Relaxed structures: LaCoH6

Biaxial strain was applied to LaCoH6 in the (0001) plane. Positive strain is tensile. Indices refer to the conventional cell of the ordered crystal (R-3m). The atoms and the rest of the lattice relaxed, so that the only stress is the imposed one.

LaCoH6 (R-3m), relaxed in r2SCAN (our DFT code):
{"group": "R-3m", "cell": {"a": 4.535, "c": 11.361}, "sites": [["Co", "3b", 0, 0, 0.5], ["H", "18h", 0.0097, 0.5048, 0.094], ["La", "3a", 0, 0, 0]]}

LaCoH6 (R-3m), relaxed in MS2 (GPAW):
{"group": "R-3m", "cell": {"a": 4.509, "c": 11.37}, "sites": [["Co", "3b", 0, 0, 0.5], ["H", "18h", 0.0034, 0.5017, 0.0928], ["La", "3a", 0, 0, 0]]}

LaCoH6 (R-3m), -0.5% biaxial strain in the (0001) plane, relaxed in r2SCAN (our DFT code):
{"group": "R-3m", "cell": {"a": 4.513, "c": 11.396}, "sites": [["Co", "3b", 0, 0, 0.5], ["H", "18h", 0.0084, 0.5042, 0.0942], ["La", "3a", 0, 0, 0]]}

LaCoH6 (R-3m), -0.5% biaxial strain in the (0001) plane, relaxed in PBEsol (VASP):
{"group": "R-3m", "cell": {"a": 4.467, "c": 11.039}, "sites": [["Co", "3b", 0, 0, 0.5], ["H", "18h", 0.0007, 0.5004, 0.9063], ["La", "3a", 0, 0, 0]]}

LaCoH6 (R-3m), -0.5% biaxial strain in the (0001) plane, relaxed in LDA (our DFT code):
{"group": "R-3m", "cell": {"a": 4.441, "c": 10.949}, "sites": [["Co", "3b", 0, 0, 0.5], ["H", "18h", 0.0013, 0.5007, 0.9063], ["La", "3a", 0, 0, 0]]}

LaCoH6 (R-3m), -0.5% biaxial strain in the (0001) plane, relaxed in MS2 (GPAW):
{"group": "R-3m", "cell": {"a": 4.486, "c": 11.404}, "sites": [["Co", "3b", 0, 0, 0.5], ["H", "18h", 0.0021, 0.501, 0.093], ["La", "3a", 0, 0, 0]]}

LaCoH6 (R-3m), -1% biaxial strain in the (0001) plane, relaxed in r2SCAN (our DFT code):
{"group": "R-3m", "cell": {"a": 4.49, "c": 11.433}, "sites": [["Co", "3b", 0, 0, 0.5], ["H", "18h", 0.007, 0.5035, 0.0945], ["La", "3a", 0, 0, 0]]}

LaCoH6 (R-3m), -1% biaxial strain in the (0001) plane, relaxed in PBEsol (VASP):
{"group": "R-3m", "cell": {"a": 4.444, "c": 11.079}, "sites": [["Co", "3b", 0, 0, 0.5], ["H", "18h", 0.0023, 0.5012, 0.9059], ["La", "3a", 0, 0, 0]]}

LaCoH6 (R-3m), -1% biaxial strain in the (0001) plane, relaxed in LDA (our DFT code):
{"group": "R-3m", "cell": {"a": 4.419, "c": 10.991}, "sites": [["Co", "3b", 0, 0, 0.5], ["H", "18h", 0.003, 0.5015, 0.9059], ["La", "3a", 0, 0, 0]]}

LaCoH6 (R-3m), -1% biaxial strain in the (0001) plane, relaxed in MS2 (GPAW):
{"group": "R-3m", "cell": {"a": 4.464, "c": 11.439}, "sites": [["Co", "3b", 0, 0, 0.5], ["H", "18h", 0.0008, 0.5004, 0.0932], ["La", "3a", 0, 0, 0]]}

LaCoH6 (R-3m), -1.5% biaxial strain in the (0001) plane, relaxed in r2SCAN (our DFT code):
{"group": "R-3m", "cell": {"a": 4.468, "c": 11.472}, "sites": [["Co", "3b", 0, 0, 0.5], ["H", "18h", 0.0056, 0.5028, 0.0948], ["La", "3a", 0, 0, 0]]}

LaCoH6 (R-3m), -1.5% biaxial strain in the (0001) plane, relaxed in PBEsol (VASP):
{"group": "R-3m", "cell": {"a": 4.422, "c": 11.12}, "sites": [["Co", "3b", 0, 0, 0.5], ["H", "18h", 0.0039, 0.502, 0.9056], ["La", "3a", 0, 0, 0]]}

LaCoH6 (R-3m), -1.5% biaxial strain in the (0001) plane, relaxed in LDA (our DFT code):
{"group": "R-3m", "cell": {"a": 4.397, "c": 11.033}, "sites": [["Co", "3b", 0, 0, 0.5], ["H", "18h", 0.0046, 0.5023, 0.9055], ["La", "3a", 0, 0, 0]]}

LaCoH6 (R-3m), -1.5% biaxial strain in the (0001) plane, relaxed in MS2 (GPAW):
{"group": "R-3m", "cell": {"a": 4.441, "c": 11.476}, "sites": [["Co", "3b", 0, 0, 0.5], ["H", "18h", 0.0005, 0.5003, 0.9066], ["La", "3a", 0, 0, 0]]}

LaCoH6 (R-3m), -1.5% biaxial strain in the (0001) plane, other dimensions held, relaxed in r2SCAN (our DFT code):
{"group": "R-3m", "cell": {"a": 4.468, "c": 11.359}, "sites": [["Co", "3b", 0, 0, 0.5], ["H", "18h", 0.0052, 0.5026, 0.0944], ["La", "3a", 0, 0, 0]]}

LaCoH6 (R-3m), -1.5% biaxial strain in the (0001) plane, other dimensions held, relaxed in PBEsol (VASP):
{"group": "R-3m", "cell": {"a": 4.422, "c": 11.0}, "sites": [["Co", "3b", 0, 0, 0.5], ["H", "18h", 0.0046, 0.5023, 0.9059], ["La", "3a", 0, 0, 0]]}

LaCoH6 (R-3m), -1.5% biaxial strain in the (0001) plane, other dimensions held, relaxed in LDA (our DFT code):
{"group": "R-3m", "cell": {"a": 4.397, "c": 10.91}, "sites": [["Co", "3b", 0, 0, 0.5], ["H", "18h", 0.0052, 0.5026, 0.9059], ["La", "3a", 0, 0, 0]]}

LaCoH6 (R-3m), -1.5% biaxial strain in the (0001) plane, other dimensions held, relaxed in MS2 (GPAW):
{"group": "R-3m", "cell": {"a": 4.441, "c": 11.372}, "sites": [["Co", "3b", 0, 0, 0.5], ["H", "18h", 0.0011, 0.5006, 0.9068], ["La", "3a", 0, 0, 0]]}
